Relaxed structures: Fm-3m NaCl(100) on Fd-3m Si(100)

1 cell of NaCl(100) on 1 of Si(100), with [01-1] along [011]; the film is strained by −2.2% and −2.2% in the plane and +1.1% along its normal. The learned potential PET-MAD placed the film on the substrate, for up to three pairs of terminations. DFT then relaxed up to 6 Å on each side of the interface, with the rest of the substrate held and the rest of the film rigid, and the same atoms of each slab alone.

The interface (7 Cl, 2 H, 7 Na and 17 Si atoms), relaxed in r2SCAN+rVV10:
33
Lattice="3.8403 0 0 0 3.8403 0 0 0 56" pbc="T T F"
H 1.923 1.659 6.84
H 1.915 3.691 7.99
Si 1.92 2.223 8.214
Si 3.839 1.895 9.505
Si 0 3.818 10.861
Si 1.92 0.002 12.218
Si 1.92 1.92 13.572
Si 0 1.92 14.93
Si 0 0 16.288
Si 1.92 0 17.645
Si 1.92 1.92 19.003
Si 0 1.92 20.361
Si 0 0 21.719
Si 1.92 0 23.076
Si 1.92 1.92 24.434
Si 0 1.919 25.799
Si 0.007 3.84 27.168
Si 1.897 0.001 28.568
Si 2.759 1.922 29.666
Na 3.642 0.043 32.26
Cl 1.7 1.964 32.345
Cl 3.652 0.051 35.105
Na 1.733 1.971 35.154
Na 3.655 0.055 37.935
Cl 1.735 1.975 37.935
Cl 3.655 0.055 40.741
Na 1.735 1.975 40.741
Na 3.655 0.055 43.546
Cl 1.735 1.975 43.546
Cl 3.66 0.055 46.337
Na 1.744 1.979 46.368
Na 3.658 0.054 49.097
Cl 1.738 1.973 49.212

The strained slab of Fm-3m NaCl(100) alone (7 Cl and 7 Na atoms), relaxed in r2SCAN+rVV10:
14
Lattice="3.8403 0 0 0 3.8403 0 0 0 30.24" pbc="T T F"
Cl 1.751 1.986 6.653
Na 3.67 0.066 6.772
Cl 3.667 0.063 9.526
Na 1.747 1.985 9.486
Na 3.667 0.068 12.31
Cl 1.747 1.988 12.31
Cl 3.667 0.068 15.116
Na 1.747 1.988 15.116
Na 3.667 0.068 17.921
Cl 1.747 1.988 17.921
Cl 3.672 0.069 20.712
Na 1.757 1.993 20.744
Na 3.67 0.068 23.473
Cl 1.75 1.987 23.587
